Relaxed point defects in AgAlTeSe (I212121)

Each is one defect in a periodic cell, named by the atoms that it adds and removes. Nearby atoms may have rearranged, and its site needn't be the most stable one. Unless it was free, the lattice is the bulk crystal's, which may come from another functional.

Se in place of one Ag atom (Ag11Al12Se13Te12, charge +3), relaxed in r2SCAN+rVV10:
48
Lattice="-3.0391 -9.4222 -5.6911 3.0391 -9.4222 5.6911 -12.1563 0 0" pbc="T T T"
Al -6.096 -11.034 -4.575
Ag -9.107 -7.826 -4.477
Se -3.062 -7.834 -4.426
Al -12.083 -11.123 -4.267
Te -10.729 -9.398 -2.89
Te -4.63 -9.426 -2.904
Te -13.597 -6.266 -2.865
Te -7.524 -6.277 -2.858
Te -13.625 -12.63 -2.825
Te -7.408 -12.395 -2.79
Al -12.119 -14.133 -1.34
Al -6.058 -14.118 -1.346
Al -12.142 -7.973 -1.267
Al -6.098 -7.741 -1.28
Ag -3.122 -4.707 -1.282
Ag -3.016 -11.003 -1.238
Ag -9.164 -10.917 -1.238
Ag -9.06 -4.705 -1.189
Se -7.596 -15.456 -0.07
Se -1.498 -2.957 -0.06
Se -4.571 -0.218 -0.054
Se -1.609 -15.389 0.028
Se -10.678 -12.761 -0.009
Se -4.569 -12.771 0.001
Se -7.552 -9.162 -0.011
Se -1.579 -9.19 0.016
Se -10.639 -6.562 -0.046
Se -4.523 -6.524 0.028
Se -10.561 -0.394 0.032
Se -7.534 -2.939 0.052
Al -9.108 -14.098 1.151
Ag 0.024 -4.767 1.211
Ag -6.161 -11.063 1.29
Ag 0.037 -10.888 1.288
Al -9.072 -7.818 1.308
Ag -5.933 -4.655 1.329
Al -3.106 -14.031 1.42
Al -3.073 -7.881 1.392
Te -1.597 -12.494 2.831
Te -1.625 -6.268 2.827
Te -7.742 -12.701 2.884
Te -4.541 -9.466 2.857
Te -10.496 -9.352 2.873
Te -7.634 -6.261 2.853
Al -9.139 -11.017 4.319
Al -3.066 -10.99 4.366
Ag -0.021 -7.796 4.424
Ag -6.125 -7.911 4.469

Se in place of one Ag atom (Ag11Al12Se13Te12, charge +1), loosely relaxed in r2SCAN+rVV10:
48
Lattice="-3.0391 -9.4222 -5.6911 3.0391 -9.4222 5.6911 -12.1563 0 0" pbc="T T T"
Ag -9.014 -7.821 -4.477
Al -12.109 -11.076 -4.359
Al -6.078 -11.048 -4.301
Te -10.729 -9.39 -2.932
Te -4.66 -9.386 -2.946
Te -7.525 -12.618 -2.82
Te -13.586 -12.547 -2.809
Te -13.557 -6.089 -2.805
Te -7.523 -6.305 -2.743
Al -12.078 -14.1 -1.381
Al -6.096 -14.18 -1.316
Ag -9.138 -10.951 -1.31
Ag -3.209 -11.015 -1.322
Al -12.19 -8.001 -1.323
Al -6.086 -7.98 -1.324
Ag -9.215 -4.74 -1.212
Ag -3.247 -4.693 -1.154
Se -7.617 -15.49 -0.002
Se -1.53 -15.352 0.022
Se -4.565 -12.881 0.022
Se -10.634 -12.777 -0.004
Se -1.588 -9.252 -0.042
Se -7.625 -9.224 0.039
Se -4.542 -6.663 -0.001
Se -10.729 -6.615 -0.023
Se -7.579 -2.966 -0.003
Se -1.553 -2.952 0.003
Se -10.579 -0.358 0.003
Se -4.557 -0.321 0.04
Se 0.446 -16.634 0.907
Al -9.027 -14.028 1.245
Ag -5.969 -4.759 1.168
Ag 0.044 -4.69 1.249
Ag -5.993 -10.977 1.261
Ag 0.043 -10.911 1.259
Al -9.156 -7.883 1.319
Al -2.998 -7.897 1.367
Al -3.122 -14.102 1.484
Te -7.704 -6.253 2.736
Te -1.61 -12.505 2.826
Te -7.672 -12.521 2.859
Te -10.561 -9.382 2.931
Te -4.444 -9.41 2.902
Te -1.577 -6.282 2.858
Al -9.161 -11.013 4.407
Al -3.055 -11.009 4.405
Ag -6.167 -7.832 4.39
Ag -0.062 -7.832 4.544

Se in place of one Ag atom (Ag11Al12Se13Te12, charge +2, atomic moments summing to 0.7 μB), relaxed in r2SCAN+rVV10:
48
Lattice="-3.0391 -9.4222 -5.6911 3.0391 -9.4222 5.6911 -12.1563 0 0" pbc="T T T"
Ag -9.033 -7.807 -4.467
Al -6.071 -11.035 -4.387
Al -12.091 -11.111 -4.336
Te -4.626 -9.451 -2.87
Te -10.735 -9.393 -2.934
Te -13.6 -6.147 -2.856
Te -13.61 -12.581 -2.832
Te -7.489 -12.541 -2.802
Te -7.507 -6.301 -2.772
Al -12.094 -14.096 -1.393
Al -6.094 -14.171 -1.325
Ag -9.157 -10.93 -1.303
Al -12.186 -7.996 -1.324
Al -6.087 -7.925 -1.308
Ag -3.103 -11.045 -1.227
Ag -9.194 -4.731 -1.237
Ag -3.238 -4.689 -1.191
Se -10.707 -6.598 -0.053
Se -7.62 -15.488 -0.019
Se -1.549 -15.352 0.018
Se -4.578 -12.859 0.029
Se -10.652 -12.771 -0.02
Se -7.61 -9.216 0.022
Se -1.575 -9.228 -0.002
Se -4.529 -6.634 0.003
Se -7.565 -2.985 0.004
Se -1.543 -2.956 -0.035
Se -10.592 -0.398 0.034
Se -4.564 -0.284 0.028
Se 0.306 -16.818 0.947
Al -9.056 -14.041 1.211
Ag -5.92 -4.73 1.211
Ag 0.031 -4.721 1.21
Ag -6.008 -10.976 1.27
Ag 0.067 -10.898 1.266
Al -9.129 -7.855 1.298
Al -3.015 -7.884 1.394
Al -3.112 -14.07 1.481
Te -7.692 -12.555 2.839
Te -1.604 -12.474 2.825
Te -7.662 -6.256 2.775
Te -4.486 -9.396 2.92
Te -10.534 -9.349 2.917
Te -1.581 -6.268 2.853
Al -9.159 -11.018 4.366
Al -3.065 -10.996 4.409
Ag -6.208 -7.862 4.483
Ag -0.06 -7.824 4.517

Te in place of one Ag atom (Ag11Al12Se12Te13, charge +3), loosely relaxed in r2SCAN+rVV10:
48
Lattice="-3.0391 -9.4222 -5.6911 3.0391 -9.4222 5.6911 -12.1563 0 0" pbc="T T T"
Al -6.094 -11.05 -4.504
Ag -9.092 -7.792 -4.485
Al -11.989 -11.167 -4.225
Te -10.696 -9.385 -2.881
Te -4.623 -9.408 -2.944
Te -13.613 -6.299 -2.906
Te -13.618 -12.594 -2.833
Te -7.436 -12.445 -2.767
Te -7.536 -6.241 -2.844
Al -6.058 -14.138 -1.335
Al -12.136 -14.05 -1.315
Ag -3.043 -10.971 -1.262
Al -12.154 -7.962 -1.288
Al -6.091 -7.746 -1.321
Ag -3.141 -4.735 -1.321
Ag -9.154 -10.925 -1.216
Ag -9.111 -4.701 -1.173
Se -7.618 -15.488 -0.091
Se -1.537 -2.998 -0.052
Se -1.646 -15.253 0.032
Se -10.66 -12.744 0.037
Se -4.61 -12.729 -0.004
Se -1.575 -9.191 0.02
Se -7.56 -9.132 -0.02
Se -10.659 -6.567 -0.023
Se -4.52 -6.55 0.014
Se -10.523 -0.573 -0.002
Se -4.555 -0.222 -0.005
Se -7.497 -2.986 0.051
Te 0.048 -17.306 0.796
Al -9.1 -14.136 1.179
Ag 0.019 -4.761 1.238
Ag -6.142 -10.977 1.295
Ag 0.041 -10.851 1.301
Al -9.071 -7.801 1.311
Ag -5.893 -4.709 1.341
Al -3.063 -7.876 1.405
Al -3.158 -13.953 1.451
Te -7.706 -12.693 2.824
Te -1.604 -12.454 2.845
Te -10.468 -9.351 2.921
Te -4.542 -9.419 2.915
Te -1.593 -6.292 2.857
Te -7.659 -6.237 2.902
Al -9.162 -11.136 4.287
Al -3.059 -10.969 4.407
Ag -6.252 -7.943 4.532
Ag 0.024 -7.805 4.495

Te in place of one Ag atom (Ag11Al12Se12Te13, charge +1), loosely relaxed in r2SCAN+rVV10:
48
Lattice="-3.0391 -9.4222 -5.6911 3.0391 -9.4222 5.6911 -12.1563 0 0" pbc="T T T"
Ag -8.962 -7.812 -4.454
Al -12.069 -11.092 -4.352
Al -6.084 -11.065 -4.288
Te -10.725 -9.37 -2.936
Te -4.697 -9.407 -2.906
Te -7.543 -12.606 -2.792
Te -13.587 -12.504 -2.808
Te -7.515 -6.268 -2.725
Te -13.552 -6.086 -2.716
Al -12.104 -14.101 -1.386
Al -6.104 -14.17 -1.305
Ag -9.193 -10.957 -1.289
Ag -3.208 -11.005 -1.282
Al -12.185 -7.996 -1.303
Al -6.125 -7.982 -1.315
Ag -9.264 -4.741 -1.207
Ag -3.335 -4.664 -1.09
Se -10.452 -0.442 -0.153
Se -1.625 -15.319 -0.06
Se -7.59 -15.495 0.032
Se -4.594 -12.855 0.037
Se -10.64 -12.813 0.009
Se -1.561 -9.271 -0.014
Se -7.649 -9.24 0.045
Se -4.541 -6.71 -0.005
Se -10.72 -6.631 0.005
Se -7.568 -2.995 -0.014
Se -1.554 -2.969 0.021
Se -4.574 -0.349 0.061
Te -11.651 -16.781 0.805
Ag -5.865 -4.722 1.095
Al -9.043 -14.066 1.274
Ag -5.985 -10.944 1.278
Ag 0.105 -10.91 1.278
Al -9.141 -7.882 1.338
Ag 0.083 -4.683 1.261
Al -2.984 -7.911 1.373
Al -3.121 -14.085 1.461
Te -7.703 -6.164 2.649
Te -7.673 -12.519 2.831
Te -1.604 -12.493 2.812
Te -1.595 -6.254 2.839
Te -4.443 -9.389 2.922
Te -10.547 -9.357 2.976
Ag -6.151 -7.689 4.318
Al -9.173 -11.057 4.392
Al -3.064 -11.019 4.399
Ag -0.162 -7.869 4.526

Te in place of one Ag atom (Ag11Al12Se12Te13, charge +2, atomic moments summing to 0.6 μB), loosely relaxed in r2SCAN+rVV10:
48
Lattice="-3.0391 -9.4222 -5.6911 3.0391 -9.4222 5.6911 -12.1563 0 0" pbc="T T T"
Al -6.116 -11.064 -4.483
Ag -9.093 -7.792 -4.477
Al -11.974 -11.138 -4.201
Te -4.656 -9.447 -2.911
Te -13.576 -12.585 -2.797
Te -7.48 -12.477 -2.786
Te -10.699 -9.355 -2.848
Te -13.57 -6.235 -2.801
Te -7.542 -6.215 -2.84
Al -12.146 -14.1 -1.263
Al -6.077 -14.124 -1.325
Al -12.157 -7.856 -1.291
Al -6.09 -7.713 -1.323
Ag -3.137 -4.691 -1.291
Ag -3.005 -10.959 -1.239
Ag -9.173 -10.944 -1.217
Ag -9.163 -4.681 -1.19
Se -7.613 -15.48 -0.064
Se -7.547 -9.132 -0.051
Se -1.679 -15.296 0.014
Se -10.626 -12.802 0.04
Se -4.602 -12.726 -0.014
Se -1.543 -9.151 0.019
Se -10.622 -6.554 0.019
Se -4.524 -6.533 0.018
Se -7.513 -2.964 0.042
Se -1.517 -2.965 -0.027
Se -10.518 -0.584 -0.024
Se -4.555 -0.23 -0.005
Te -0.12 -17.546 0.756
Ag 0.033 -10.921 1.229
Al -9.086 -14.165 1.279
Ag -6.063 -10.907 1.264
Al -9.058 -7.832 1.317
Ag -5.96 -4.735 1.338
Ag 0.057 -4.719 1.252
Al -3.139 -13.971 1.413
Al -3.039 -7.851 1.388
Te -7.649 -12.608 2.774
Te -1.61 -12.463 2.835
Te -10.495 -9.406 2.836
Te -1.602 -6.246 2.842
Te -4.498 -9.382 2.918
Te -7.685 -6.269 2.921
Al -9.163 -11.136 4.256
Al -3.054 -10.97 4.395
Ag -0.006 -7.847 4.411
Ag -6.24 -7.941 4.53

Te in place of one Al atom (Ag12Al11Se12Te13, charge +1), relaxed in r2SCAN+rVV10:
48
Lattice="-3.0391 -9.4222 -5.6911 3.0391 -9.4222 5.6911 -12.1563 0 0" pbc="T T T"
Ag -9.024 -7.87 -4.582
Al -12.158 -10.993 -4.36
Ag -3.036 -7.805 -4.422
Al -6.014 -11.009 -4.315
Te -10.634 -9.433 -2.965
Te -7.596 -6.233 -2.915
Te -13.577 -12.561 -2.84
Te -7.5 -12.55 -2.843
Te -4.667 -9.351 -2.803
Te -13.557 -6.32 -2.771
Al -12.051 -7.954 -1.379
Al -6.192 -7.769 -1.378
Al -12.188 -14.157 -1.324
Al -6.13 -14.095 -1.288
Ag -9.119 -10.952 -1.252
Ag -2.993 -10.898 -1.271
Ag -9.243 -4.754 -1.272
Ag -3.067 -4.669 -1.318
Se -10.526 -12.943 -0.09
Se -4.55 -12.779 -0.054
Se -4.916 -6.179 -0.092
Se -7.702 -2.848 -0.126
Se -7.588 -15.48 0.005
Se -1.541 -15.426 0.039
Se -1.13 -9.489 -0.03
Se -7.577 -9.163 0.006
Se -10.643 -6.596 0.014
Se -1.51 -2.919 0.016
Se -4.492 -0.32 0.002
Se -10.686 -0.275 0.062
Te -3.093 -7.857 1.099
Ag 0.053 -4.717 1.234
Al -3.077 -14.095 1.324
Ag 0.373 -11.193 1.318
Ag -6.034 -10.972 1.264
Al -9.108 -7.883 1.333
Al -9.098 -14.197 1.364
Ag -6.335 -4.486 1.36
Te -7.708 -12.539 2.815
Te -1.608 -12.507 2.765
Te -10.515 -9.397 2.915
Te -7.73 -6.293 2.856
Te -1.539 -6.241 2.927
Te -4.57 -9.431 3.024
Al -9.119 -11.014 4.39
Al -2.978 -11.035 4.394
Ag 0.027 -7.846 4.529
Ag -6.223 -7.81 4.566

Ag in place of one Se atom (Ag13Al12Se11Te12, charge +3), loosely relaxed in r2SCAN+rVV10:
48
Lattice="-3.0391 -9.4222 -5.6911 3.0391 -9.4222 5.6911 -12.1563 0 0" pbc="T T T"
Ag -3.2 -8.033 -4.495
Al -12.161 -11.002 -4.379
Ag -9.198 -7.935 -4.399
Al -6.144 -11.036 -4.324
Te -13.584 -6.472 -3
Te -13.521 -12.566 -2.784
Te -7.606 -12.62 -2.812
Te -4.705 -9.506 -2.768
Te -10.796 -9.446 -2.756
Te -7.561 -6.345 -2.837
Ag -2.915 -4.722 -1.455
Ag -8.692 -10.557 -1.439
Al -12.206 -14.187 -1.264
Al -6.063 -14.136 -1.34
Al -5.995 -7.762 -1.307
Ag -3.037 -11.058 -1.238
Al -12.093 -7.797 -1.208
Ag -9.012 -4.661 -1.233
Se -7.577 -15.538 -0.093
Se -1.655 -9.021 -0.094
Se -1.586 -15.511 0.03
Se -4.592 -12.808 0.007
Se -4.502 -6.361 -0.027
Se -1.574 -2.921 0.01
Se -7.562 -2.833 -0.027
Se -10.683 -0.334 -0.021
Se -4.525 -0.224 0.006
Se -10.62 -6.409 0.053
Se -7.457 -8.981 0.172
Ag -11.478 -13.459 1.239
Ag -6.126 -11.039 1.24
Ag -0.29 -10.828 1.175
Ag -6.191 -4.732 1.232
Al -3.163 -14.207 1.317
Ag -0.062 -4.63 1.316
Al -8.948 -14.309 1.351
Al -9.124 -7.745 1.384
Al -3.075 -7.733 1.36
Te -10.52 -9.559 2.659
Te -7.7 -12.622 2.833
Te -1.666 -12.602 2.775
Te -4.444 -9.449 2.767
Te -1.553 -6.283 2.903
Te -7.644 -6.286 2.982
Ag 0.115 -7.987 4.313
Al -9.165 -11.065 4.355
Al -3.009 -10.898 4.367
Ag -6.065 -8.007 4.434

Ag in place of one Se atom (Ag13Al12Se11Te12, charge -1), relaxed in r2SCAN+rVV10:
48
Lattice="-3.0391 -9.4222 -5.6911 3.0391 -9.4222 5.6911 -12.1563 0 0" pbc="T T T"
Ag -3.102 -7.639 -4.396
Al -6.12 -10.954 -4.349
Al -12.251 -10.915 -4.312
Ag -9.3 -8.122 -4.166
Te -13.83 -12.645 -3.182
Te -13.36 -6.175 -3.026
Te -4.682 -9.349 -2.855
Te -7.492 -12.61 -2.837
Te -7.597 -6.359 -2.79
Te -10.747 -9.76 -2.493
Ag -3.056 -11.03 -1.404
Al -12.134 -7.85 -1.395
Ag -2.892 -4.79 -1.375
Al -6.017 -14.196 -1.339
Al -6.06 -7.799 -1.269
Al -12.542 -13.82 -1.178
Ag -8.836 -4.8 -0.906
Ag -8.214 -11.618 -0.315
Se -1.761 -15.507 -0.065
Se -1.617 -9.068 -0.07
Se -1.618 -2.752 -0.1
Se -4.579 -12.8 0.018
Ag -10.644 -12.628 -0.022
Se -10.654 -6.573 0.019
Se -4.573 -6.401 0.014
Se -4.581 -0.185 0.023
Se -10.656 -0.1 0.023
Se -7.401 -15.506 0.112
Se -7.525 -9.067 0.13
Se -7.538 -2.747 0.144
Ag -0.915 -11.631 0.348
Ag -0.309 -4.806 0.954
Al -8.784 -13.811 1.213
Al -3.097 -7.797 1.311
Al -3.148 -14.197 1.382
Al -9.183 -7.855 1.438
Ag -6.269 -4.807 1.393
Ag -6.093 -11.05 1.463
Te -10.564 -9.756 2.548
Te -1.564 -6.357 2.836
Te -1.67 -12.602 2.866
Te -4.48 -9.343 2.898
Te -7.957 -6.174 3.06
Te -7.493 -12.656 3.228
Ag 0.132 -8.122 4.21
Al -9.062 -10.916 4.361
Al -3.039 -10.948 4.389
Ag -6.062 -7.631 4.439

Ag in place of one Se atom (Ag13Al12Se11Te12, charge -3), loosely relaxed in r2SCAN+rVV10:
48
Lattice="-3.0391 -9.4222 -5.6911 3.0391 -9.4222 5.6911 -12.1563 0 0" pbc="T T T"
Se -13.659 -9.497 -5.606
Al -6.022 -11.01 -4.385
Al -12.236 -10.969 -4.324
Ag -2.938 -7.28 -4.281
Ag -9.251 -8.098 -4.224
Te -1.667 -12.616 -3.115
Te -4.579 -9.244 -3.014
Te -7.527 -6.318 -2.855
Te -13.098 -6.202 -2.769
Te -7.5 -12.359 -2.681
Te -10.66 -9.843 -2.545
Ag -2.987 -4.83 -1.516
Al -6.107 -14.143 -1.355
Ag -3.138 -10.991 -1.431
Al -12.189 -13.671 -1.295
Al -12.143 -8.101 -1.258
Al -6.031 -7.846 -1.342
Ag -9.07 -4.791 -1.12
Ag -10.149 -12.208 -0.822
Se -1.617 -15.381 -0.161
Se -7.552 -9.241 -0.177
Se -1.539 -2.822 -0.17
Se -4.579 -12.808 -0.03
Se -10.575 -6.749 0
Se -4.533 -6.487 -0.009
Se -4.555 -0.229 0.003
Se -7.453 -15.453 0.121
Se -1.64 -9.294 0.059
Se -7.609 -2.857 0.101
Al -8.887 -13.547 0.916
Ag -0.072 -4.834 0.88
Ag 0.059 -11.1 1.068
Al -3.089 -14.153 1.285
Ag -11.464 -13.717 1.265
Ag -6.076 -10.907 1.261
Al -8.921 -7.913 1.307
Al -3.057 -7.845 1.342
Ag -5.95 -4.647 1.432
Te -10.438 -9.519 2.745
Te -1.586 -6.249 2.772
Te -1.746 -12.53 2.871
Te -4.506 -9.322 2.919
Te -7.826 -6.111 2.86
Te -7.491 -12.513 3
Ag 0.039 -7.945 4.287
Al -8.973 -10.931 4.4
Al -3.12 -10.944 4.449
Ag -6.109 -7.585 4.429

Ag in place of one Se atom (Ag13Al12Se11Te12, charge -2, atomic moments summing to 0.4 μB), relaxed in r2SCAN+rVV10:
48
Lattice="-3.0391 -9.4222 -5.6911 3.0391 -9.4222 5.6911 -12.1563 0 0" pbc="T T T"
Al -6.14 -10.951 -4.365
Ag -3.119 -7.655 -4.377
Al -12.26 -10.906 -4.324
Ag -9.321 -8.103 -4.164
Te -13.785 -12.689 -3.228
Te -13.345 -6.187 -3.044
Te -7.52 -12.633 -2.911
Te -4.689 -9.376 -2.842
Te -7.571 -6.343 -2.824
Te -10.757 -9.76 -2.496
Ag -3.026 -11.079 -1.446
Al -12.154 -7.851 -1.389
Al -6.061 -14.157 -1.32
Al -6.064 -7.797 -1.273
Ag -2.82 -4.84 -1.31
Al -12.517 -13.747 -1.123
Ag -8.818 -4.825 -0.904
Ag -8.14 -11.66 -0.358
Se -1.724 -15.493 -0.068
Se -1.624 -9.069 -0.064
Se -1.606 -2.733 -0.087
Se -4.576 -12.796 0.019
Ag -10.652 -12.499 0.009
Se -10.657 -6.583 0.017
Se -4.577 -6.411 0.02
Se -10.658 -0.076 0.021
Se -4.577 -0.148 0.019
Se -7.433 -15.495 0.111
Se -7.529 -9.069 0.111
Se -7.55 -2.733 0.132
Ag -1.005 -11.664 0.401
Ag -0.337 -4.831 0.939
Al -8.799 -13.749 1.161
Al -3.092 -7.796 1.317
Ag -6.334 -4.845 1.349
Al -3.099 -14.161 1.364
Al -9.163 -7.852 1.426
Ag -6.118 -11.088 1.492
Te -10.559 -9.756 2.539
Te -4.469 -9.372 2.888
Te -1.587 -6.339 2.866
Te -1.64 -12.635 2.952
Te -7.973 -6.188 3.08
Te -7.535 -12.688 3.269
Ag 0.164 -8.094 4.202
Al -3.017 -10.951 4.408
Al -9.057 -10.903 4.366
Ag -6.045 -7.651 4.417

Ag in place of one Se atom (Ag13Al12Se11Te12, charge -4, atomic moments summing to 0.4 μB), loosely relaxed in r2SCAN+rVV10:
48
Lattice="-3.0391 -9.4222 -5.6911 3.0391 -9.4222 5.6911 -12.1563 0 0" pbc="T T T"
Al -6.069 -10.969 -4.44
Al -12.243 -10.925 -4.402
Ag -9.254 -7.631 -4.416
Ag -3.092 -7.541 -4.146
Te -13.509 -12.61 -2.918
Te -7.45 -12.569 -2.948
Te -10.692 -9.459 -2.891
Te -4.676 -9.425 -2.842
Te -13.232 -6.342 -2.676
Te -7.652 -6.208 -2.607
Ag -3.085 -4.852 -1.582
Al -6.061 -14.173 -1.384
Ag -3.008 -11.075 -1.342
Al -6.134 -7.894 -1.292
Al -11.333 -13.038 -1.21
Ag -9.321 -11.367 -1.159
Al -12.266 -8.182 -1.196
Ag -9.465 -4.721 -0.891
Se -1.571 -2.872 -0.072
Se -7.648 -15.242 -0.012
Se -4.595 -12.844 0.008
Se -7.581 -9.328 -0.05
Se -4.542 -6.592 -0.03
Se -7.642 -2.862 0.035
Se -10.68 -0.081 0.043
Se -1.762 -15.516 0.054
Se -10.668 -6.902 0.094
Se -4.644 -0.193 0.065
Se -1.546 -9.462 0.236
Al -9.318 -13.249 0.671
Ag -11.358 -11.345 0.814
Ag 0.296 -4.63 0.897
Ag 0.445 -14.206 1.021
Al -3.008 -7.896 1.327
Ag -6.126 -4.836 1.302
Al -3.16 -14.219 1.408
Ag -6.109 -11.06 1.408
Al -8.983 -7.983 1.42
Te -1.53 -6.189 2.675
Te -1.692 -12.487 2.793
Te -7.763 -12.636 2.947
Te -10.537 -9.545 2.858
Te -4.487 -9.372 2.916
Te -7.888 -6.178 2.915
Ag -0.092 -7.906 4.339
Al -9.037 -10.982 4.447
Al -3.079 -10.995 4.43
Ag -6.082 -7.633 4.364

Ag in place of one Te atom (Ag13Al12Se12Te11, charge -1), relaxed in r2SCAN+rVV10:
48
Lattice="-3.0391 -9.4222 -5.6911 3.0391 -9.4222 5.6911 -12.1563 0 0" pbc="T T T"
Al -11.858 -10.713 -4.744
Ag -10.162 -8.73 -4.658
Al -6.144 -10.995 -4.334
Ag -3.142 -7.737 -4.337
Te -7.608 -6.551 -3.088
Te -7.609 -12.578 -2.812
Te -13.236 -12.296 -2.796
Te -4.679 -9.476 -2.774
Te -13.374 -6.567 -2.703
Ag -11.149 -9.915 -2.435
Ag -3.021 -4.81 -1.498
Al -6.117 -7.786 -1.354
Ag -9.122 -4.994 -1.435
Al -12.162 -14.115 -1.249
Al -6.127 -14.106 -1.231
Ag -2.936 -10.99 -1.206
Ag -8.827 -10.896 -1.103
Al -11.989 -8.068 -0.89
Se -7.637 -3 -0.303
Se -1.614 -15.473 -0.063
Se -4.577 -12.777 0.033
Se -4.674 -6.381 -0.032
Se -1.643 -2.952 0.007
Se -10.83 -0.291 0.02
Se -4.675 -0.296 0.044
Se -7.55 -9.019 0.145
Se -7.492 -15.519 0.163
Se -10.604 -12.973 0.157
Ag -11.193 -10.334 0.239
Se -1.724 -9.083 0.242
Se -10.666 -6.383 0.25
Ag -6.119 -10.992 1.35
Ag -6.298 -4.655 1.266
Al -3.097 -14.179 1.365
Al -3.218 -7.688 1.383
Al -9.106 -14.295 1.45
Al -9.152 -7.779 1.475
Ag 0.069 -4.362 1.516
Te -1.498 -12.526 2.603
Te -10.633 -9.472 2.824
Te -1.673 -6.15 2.847
Te -7.739 -12.613 2.903
Te -4.484 -9.393 2.923
Te -7.662 -6.304 3.008
Al -2.944 -11.108 4.232
Al -9.23 -11.058 4.371
Ag -0.173 -7.902 4.39
Ag -6.067 -7.921 4.644

Ag in place of one Te atom (Ag13Al12Se12Te11, charge -3), relaxed in r2SCAN+rVV10:
48
Lattice="-3.0391 -9.4222 -5.6911 3.0391 -9.4222 5.6911 -12.1563 0 0" pbc="T T T"
Ag -10.471 -8.617 -4.955
Ag -2.803 -7.851 -4.446
Al -6.035 -10.915 -4.349
Al -11.378 -10.998 -4.191
Te -7.551 -6.471 -3.07
Te -13.456 -12.404 -2.787
Te -4.578 -9.354 -2.808
Te -7.315 -12.441 -2.664
Te -13.447 -6.355 -2.652
Ag -10.586 -9.404 -2.433
Ag -10.037 -12.018 -2.145
Ag -9.166 -4.941 -1.474
Ag -3.153 -4.71 -1.451
Al -12.282 -14.162 -1.268
Al -6.091 -7.759 -1.334
Al -5.985 -14.085 -1.191
Ag -2.927 -10.885 -1.123
Al -11.883 -7.881 -1.034
Se -7.535 -3.074 -0.292
Se -7.664 -9.087 -0.12
Se -1.615 -2.862 -0.068
Se -1.582 -15.574 0.019
Se -7.544 -15.414 0.049
Se -4.496 -12.749 0.121
Ag -10.866 -10.237 0.089
Se -4.661 -6.381 0.052
Se -10.57 -0.468 0.148
Se -4.648 -0.283 0.087
Se -10.783 -13.032 0.233
Se -1.574 -9.007 0.207
Se -10.657 -6.236 0.3
Ag -6.149 -10.809 1.272
Al -9.103 -7.764 1.3
Al -9.107 -14.237 1.411
Al -2.995 -14.151 1.404
Al -3.149 -7.729 1.375
Ag -6.07 -4.465 1.445
Ag -0.171 -4.371 1.563
Te -1.462 -12.387 2.579
Te -7.699 -12.542 2.821
Te -10.491 -9.466 2.765
Te -1.632 -6.258 2.939
Te -7.689 -6.222 2.897
Te -4.487 -9.344 2.966
Al -2.939 -11.08 4.277
Al -9.082 -10.971 4.416
Ag -0.05 -8.025 4.406
Ag -6.358 -7.893 4.572

Ag in place of one Te atom (Ag13Al12Se12Te11, charge -2, atomic moments summing to 0.5 μB), loosely relaxed in r2SCAN+rVV10:
48
Lattice="-3.0391 -9.4222 -5.6911 3.0391 -9.4222 5.6911 -12.1563 0 0" pbc="T T T"
Ag -10.229 -8.694 -5.092
Al -11.606 -10.859 -4.402
Ag -2.895 -7.78 -4.399
Al -6.043 -10.913 -4.33
Te -7.579 -6.513 -3.066
Te -13.383 -12.376 -2.76
Te -4.583 -9.367 -2.782
Te -7.412 -12.364 -2.636
Ag -10.694 -9.375 -2.557
Te -13.393 -6.415 -2.648
Ag -10.166 -12.03 -2.222
Ag -9.123 -4.934 -1.45
Ag -3.094 -4.74 -1.444
Al -6.102 -7.766 -1.318
Al -12.252 -14.168 -1.226
Al -6.044 -14.047 -1.189
Ag -2.914 -10.886 -1.122
Al -11.923 -7.949 -0.922
Se -7.548 -3.063 -0.244
Se -7.649 -9.098 -0.069
Se -1.607 -15.561 0.004
Ag -10.758 -10.227 -0.001
Se -1.609 -2.887 -0.022
Se -4.599 -0.283 0.02
Se -7.52 -15.431 0.09
Se -4.511 -12.739 0.105
Se -4.661 -6.374 0.05
Se -10.649 -0.412 0.131
Se -10.761 -12.998 0.255
Se -1.594 -9.038 0.286
Se -10.627 -6.284 0.293
Ag -6.127 -10.821 1.299
Al -9.086 -14.239 1.436
Al -3.044 -14.17 1.405
Al -9.074 -7.777 1.356
Al -3.155 -7.694 1.4
Ag -6.065 -4.491 1.459
Ag -0.04 -4.391 1.518
Te -1.472 -12.456 2.595
Te -10.517 -9.494 2.747
Te -7.68 -12.551 2.849
Te -7.67 -6.235 2.948
Te -1.653 -6.167 2.914
Te -4.469 -9.346 2.99
Al -2.929 -11.11 4.27
Ag -0.064 -7.96 4.323
Al -9.12 -11.008 4.399
Ag -6.279 -7.886 4.615

Ag in place of one Al atom (Ag13Al11Se12Te12, charge -2), loosely relaxed in r2SCAN+rVV10:
48
Lattice="-3.0391 -9.4222 -5.6911 3.0391 -9.4222 5.6911 -12.1563 0 0" pbc="T T T"
Ag -9.005 -7.829 -4.667
Al -12.119 -11.022 -4.366
Al -6.091 -11.036 -4.358
Ag -3.039 -7.831 -4.358
Te -10.622 -9.384 -3.008
Te -4.743 -9.394 -2.852
Te -7.56 -6.241 -2.949
Te -13.535 -12.573 -2.843
Te -7.499 -12.576 -2.818
Te -13.524 -6.294 -2.805
Al -12.098 -7.981 -1.366
Ag -3.131 -4.705 -1.36
Al -12.147 -14.137 -1.306
Al -5.987 -14.095 -1.31
Ag -3.055 -10.956 -1.335
Ag -9.12 -10.934 -1.288
Al -6.137 -7.737 -1.348
Ag -9.174 -4.747 -1.263
Se -1.37 -9.325 -0.137
Se -4.672 -6.435 -0.115
Se -4.538 -0.368 -0.058
Se -7.591 -15.394 -0.029
Se -10.577 -12.844 -0.026
Se -4.572 -12.703 0.049
Se -7.601 -9.137 0.001
Se -10.646 -6.597 0.003
Se -7.619 -2.978 0.025
Se -1.543 -2.948 0.009
Se -1.492 -15.399 0.062
Se -10.7 -0.318 0.092
Ag 0.153 -10.964 1.178
Al -9.1 -14.16 1.338
Al -3.044 -14.053 1.318
Ag -2.993 -7.864 1.275
Ag -6.076 -4.754 1.28
Ag 0.017 -4.731 1.312
Ag -6.079 -10.908 1.39
Al -9.122 -7.868 1.351
Te -1.622 -12.464 2.778
Te -7.734 -12.553 2.862
Te -10.544 -9.398 2.922
Te -7.703 -6.315 2.895
Te -1.567 -6.227 2.941
Te -4.504 -9.393 2.986
Al -3.143 -11.026 4.349
Al -9.156 -11.021 4.415
Ag -6.136 -7.883 4.547
Ag -0.03 -7.804 4.521
